Relaxed structures: Fm-3m NbN(100) on R-3m RbLaO2(0001)

10 cells of NbN(100) on 8 of RbLaO2(0001), with [011] along [1-100]; the film is strained by +3.5% and −4.4% in the plane and +0.5% along its normal. The learned potential PET-MAD placed the film on the substrate, for up to three pairs of terminations. DFT then relaxed up to 6 Å on each side of the interface, with the rest of the substrate held and the rest of the film rigid, and the same atoms of each slab alone.

The interface (24 La, 60 N, 60 Nb, 48 O and 24 Rb atoms), relaxed in r2SCAN+rVV10:
216
Lattice="-5.5835 -3.2237 0 7.4447 -12.8946 0 0 0 48" pbc="T T F"
Rb 3.526 -13.009 7.26
Rb 1.665 -9.785 7.26
Rb -0.196 -6.561 7.26
Rb -2.057 -3.338 7.26
O 3.605 -10.812 9.029
O 1.744 -7.588 9.029
O -0.117 -4.365 9.029
O -1.979 -1.141 9.029
O 1.913 -13.938 9.221
O 0.052 -10.715 9.221
O -1.809 -7.491 9.221
O -3.67 -4.267 9.221
La 5.581 -11.818 10.154
La 3.72 -8.594 10.154
La 1.859 -5.37 10.154
La -0.002 -2.147 10.154
La 3.703 -15.052 10.388
La 1.842 -11.828 10.388
La -0.02 -8.604 10.388
La -1.881 -5.38 10.388
O 5.517 -9.71 11.447
O 3.656 -6.487 11.447
O 1.795 -3.263 11.447
O -0.067 -0.039 11.447
O 3.762 -12.87 11.529
O 1.901 -9.647 11.529
O 0.04 -6.423 11.529
O -1.822 -3.199 11.529
Rb 1.861 -13.969 13.501
Rb 0 -10.745 13.501
Rb 3.722 -10.745 13.501
Rb -1.861 -7.522 13.501
Rb 1.861 -7.522 13.501
Rb -3.722 -4.298 13.501
Rb 0 -4.298 13.501
Rb -1.861 -1.075 13.501
O 1.861 -11.82 15.554
O 5.583 -11.82 15.554
O 0 -8.596 15.554
O 3.722 -8.596 15.554
O -1.861 -5.373 15.554
O 1.861 -5.373 15.554
O -3.722 -2.149 15.554
O 0 -2.149 15.554
La 3.722 -12.895 16.746
La 1.861 -9.671 16.746
La 5.584 -9.671 16.746
La 0 -6.447 16.746
La 3.722 -6.447 16.746
La -1.861 -3.224 16.746
La 1.861 -3.224 16.746
La 0 0 16.746
O 1.861 -13.969 17.937
O 0 -10.745 17.937
O 3.722 -10.745 17.937
O -1.861 -7.522 17.937
O 1.861 -7.522 17.937
O -3.722 -4.298 17.937
O 0 -4.298 17.937
O -1.861 -1.075 17.937
Rb 1.861 -11.82 19.991
Rb 5.583 -11.82 19.991
Rb 0 -8.596 19.991
Rb 3.722 -8.596 19.991
Rb -1.861 -5.373 19.991
Rb 1.861 -5.373 19.991
Rb -3.722 -2.149 19.991
Rb 0 -2.149 19.991
O 3.674 -12.923 21.984
O 1.813 -9.698 21.985
O -0.048 -6.475 21.985
O -1.909 -3.252 21.985
O 0.072 -12.853 22.081
O -1.79 -9.63 22.082
O -3.652 -6.407 22.082
O -5.513 -3.182 22.081
La 3.736 -10.738 23.107
La 1.873 -7.515 23.109
La 0.011 -4.292 23.11
La -1.849 -1.068 23.108
La 1.854 -13.975 23.361
La -0.008 -10.749 23.362
La -1.869 -7.525 23.364
La -3.728 -4.303 23.365
O 5.513 -11.86 24.282
O 3.654 -8.637 24.283
O 1.79 -5.415 24.289
O -0.071 -2.189 24.287
O 1.987 -11.745 24.48
O 0.126 -8.521 24.481
O -1.735 -5.3 24.478
O -3.594 -2.08 24.478
Rb 3.884 -12.796 26.209
Rb 2.042 -9.573 26.212
Rb 0.182 -6.348 26.215
Rb -1.676 -3.109 26.216
N 2.273 -13.376 29.339
N 5.028 -11.787 29.28
N 0.786 -10.81 29.31
N 2.099 -6.622 29.336
N 0.587 -4.004 29.332
N -3.699 -3.054 29.301
N -0.889 -1.466 29.345
N 3.56 -9.173 29.353
N -0.706 -8.188 29.354
N -2.173 -5.651 29.352
Nb 1.585 -15.469 29.667
Nb 4.41 -13.888 29.69
Nb 0.113 -12.924 29.671
Nb 2.905 -11.276 29.69
Nb -1.322 -10.292 29.669
Nb 1.413 -8.705 29.715
Nb -2.867 -7.744 29.689
Nb -0.021 -6.096 29.708
Nb -4.305 -5.136 29.665
Nb -1.562 -3.555 29.713
Nb 2.359 -13.335 31.633
Nb 5.139 -11.708 31.643
Nb 3.707 -9.231 31.64
Nb -0.867 -1.321 31.637
Nb 0.811 -10.672 31.657
Nb -0.574 -8.29 31.662
Nb 2.095 -6.457 31.663
Nb -2.196 -5.49 31.661
Nb 0.729 -4.088 31.659
Nb -3.57 -3.087 31.652
N 1.73 -15.402 31.788
N 4.456 -13.829 31.807
N 0.259 -12.823 31.79
N 2.959 -11.261 31.805
N -1.379 -10.336 31.779
N 1.604 -8.609 31.803
N -2.675 -7.634 31.781
N -0.096 -6.143 31.802
N -4.363 -5.156 31.776
N -1.387 -3.446 31.804
N 2.26 -13.385 33.857
N 5.057 -11.769 33.858
N 0.773 -10.796 33.87
N 3.58 -9.204 33.864
N -0.697 -8.235 33.876
N 2.072 -6.594 33.876
N -2.218 -5.626 33.873
N 0.604 -4.037 33.874
N -3.689 -3.068 33.864
N -0.912 -1.441 33.858
Nb 1.595 -15.489 34.093
Nb 4.369 -13.878 34.102
Nb 0.111 -12.908 34.09
Nb 2.887 -11.309 34.1
Nb -1.397 -10.34 34.097
Nb 1.437 -8.707 34.07
Nb -2.841 -7.735 34.067
Nb -0.101 -6.139 34.094
Nb -4.386 -5.169 34.099
Nb -1.551 -3.549 34.074
N 1.967 -15.27 36.152
N 4.758 -13.658 36.152
Nb 2.618 -13.175 36.152
N 0.478 -12.691 36.152
Nb 5.41 -11.563 36.152
N 3.269 -11.079 36.152
Nb 1.129 -10.596 36.152
N -1.011 -10.112 36.152
Nb 3.921 -8.984 36.152
N 1.78 -8.5 36.152
Nb -0.36 -8.017 36.152
N -2.5 -7.533 36.152
Nb 2.432 -6.405 36.152
N 0.291 -5.921 36.152
Nb -1.849 -5.438 36.152
N -3.989 -4.954 36.152
Nb 0.943 -3.826 36.152
N -1.197 -3.342 36.152
Nb -3.338 -2.859 36.152
Nb -0.546 -1.247 36.152
N 2.624 -13.178 38.319
N 5.416 -11.566 38.319
N 1.135 -10.599 38.319
N 3.927 -8.987 38.319
N -0.354 -8.02 38.319
N 2.438 -6.408 38.319
N -1.843 -5.441 38.319
N 0.949 -3.829 38.319
N -3.332 -2.862 38.319
N -0.54 -1.25 38.319
Nb 1.974 -15.273 38.511
Nb 4.765 -13.661 38.511
Nb 0.485 -12.694 38.511
Nb 3.276 -11.082 38.511
Nb -1.004 -10.115 38.511
Nb 1.787 -8.503 38.511
Nb -2.493 -7.536 38.511
Nb 0.298 -5.924 38.511
Nb -3.982 -4.957 38.511
Nb -1.19 -3.345 38.511
Nb 2.624 -13.181 40.441
Nb 5.416 -11.569 40.441
Nb 1.135 -10.602 40.441
Nb 3.927 -8.99 40.441
Nb -0.354 -8.023 40.441
Nb 2.438 -6.411 40.441
Nb -1.842 -5.444 40.441
Nb 0.949 -3.832 40.441
Nb -3.331 -2.865 40.441
Nb -0.54 -1.253 40.441
N 1.975 -15.273 40.707
N 4.767 -13.661 40.707
N 0.486 -12.694 40.707
N 3.278 -11.082 40.707
N -1.003 -10.115 40.707
N 1.789 -8.504 40.707
N -2.492 -7.536 40.707
N 0.3 -5.925 40.707
N -3.981 -4.957 40.707
N -1.189 -3.346 40.707

The strained slab of Fm-3m NbN(100) alone (60 N and 60 Nb atoms), relaxed in r2SCAN+rVV10:
120
Lattice="-5.5835 -3.2237 0 7.4447 -12.8946 0 0 0 25.6" pbc="T T F"
N 2.236 -13.409 7.12
N 4.995 -11.787 7.054
N 0.716 -10.842 7.056
N 3.519 -9.205 7.127
N -0.755 -8.221 7.123
N 2.05 -6.648 7.093
N -2.214 -5.673 7.112
N 0.555 -4.022 7.119
N -3.731 -3.056 7.09
N -0.911 -1.481 7.109
Nb 1.559 -15.495 7.44
Nb 4.406 -13.87 7.426
Nb 0.076 -12.946 7.433
Nb 2.843 -11.306 7.435
Nb -1.399 -10.322 7.434
Nb 1.366 -8.751 7.447
Nb -0.058 -6.121 7.441
Nb -4.337 -5.147 7.439
Nb -2.907 -7.764 7.455
Nb -1.604 -3.572 7.45
Nb 2.27 -13.284 9.395
Nb 5.129 -11.794 9.399
Nb 0.806 -10.736 9.406
Nb 3.654 -9.192 9.398
Nb -0.607 -8.3 9.409
Nb 2.063 -6.488 9.414
Nb -2.234 -5.508 9.417
Nb 0.693 -4.123 9.419
Nb -3.6 -3.144 9.407
Nb -0.935 -1.324 9.404
N 1.727 -15.401 9.545
N 4.353 -13.876 9.543
N -2.709 -7.66 9.548
N -0.128 -6.171 9.545
N -4.423 -5.196 9.541
N -1.415 -3.465 9.543
N 0.166 -12.872 9.561
N 2.976 -11.241 9.558
N -1.382 -10.329 9.553
N 1.547 -8.643 9.555
N 2.209 -13.398 11.618
N 5.021 -11.793 11.619
N 0.738 -10.821 11.624
N 3.523 -9.223 11.622
N -0.747 -8.263 11.627
N 2.038 -6.618 11.633
N -2.252 -5.643 11.635
N 0.561 -4.066 11.635
N -3.721 -3.093 11.627
N -0.958 -1.457 11.622
Nb 1.572 -15.507 11.835
Nb 1.378 -8.729 11.836
Nb -2.882 -7.75 11.821
Nb -1.581 -3.561 11.823
Nb 4.318 -13.896 11.857
Nb 0.048 -12.932 11.858
Nb 2.858 -11.333 11.851
Nb -1.433 -10.37 11.854
Nb -0.136 -6.172 11.85
Nb -4.428 -5.193 11.851
N 1.921 -15.294 13.908
N 4.713 -13.682 13.908
Nb 2.573 -13.198 13.908
N 0.432 -12.715 13.908
Nb 5.365 -11.587 13.908
N 3.224 -11.103 13.908
Nb 1.084 -10.62 13.908
N -1.056 -10.136 13.908
Nb 3.876 -9.008 13.908
N 1.735 -8.524 13.908
Nb -0.405 -8.041 13.908
N -2.545 -7.557 13.908
Nb 2.387 -6.429 13.908
N 0.246 -5.945 13.908
Nb -1.894 -5.462 13.908
N -4.034 -4.978 13.908
Nb 0.898 -3.85 13.908
N -1.243 -3.366 13.908
Nb -3.383 -2.883 13.908
Nb -0.591 -1.271 13.908
N 2.579 -13.202 16.076
N 5.371 -11.59 16.076
N 1.09 -10.623 16.076
N 3.882 -9.011 16.076
N -0.399 -8.044 16.076
N 2.393 -6.432 16.076
N -1.888 -5.465 16.076
N 0.904 -3.853 16.076
N -3.377 -2.886 16.076
N -0.585 -1.274 16.076
Nb 1.928 -15.297 16.268
Nb 4.72 -13.685 16.268
Nb 0.439 -12.718 16.268
Nb 3.231 -11.106 16.268
Nb -1.05 -10.139 16.268
Nb 1.742 -8.527 16.268
Nb -2.538 -7.56 16.268
Nb 0.253 -5.948 16.268
Nb -4.027 -4.981 16.268
Nb -1.236 -3.369 16.268
Nb 2.579 -13.205 18.197
Nb 5.371 -11.593 18.197
Nb 1.09 -10.626 18.197
Nb 3.882 -9.014 18.197
Nb -0.399 -8.047 18.197
Nb 2.393 -6.435 18.197
Nb -1.888 -5.468 18.197
Nb 0.904 -3.856 18.197
Nb -3.376 -2.889 18.197
Nb -0.585 -1.277 18.197
N 1.93 -15.297 18.464
N 4.722 -13.685 18.464
N 0.441 -12.718 18.464
N 3.233 -11.106 18.464
N -1.048 -10.139 18.464
N 1.744 -8.527 18.464
N -2.537 -7.56 18.464
N 0.255 -5.949 18.464
N -4.026 -4.981 18.464
N -1.234 -3.37 18.464
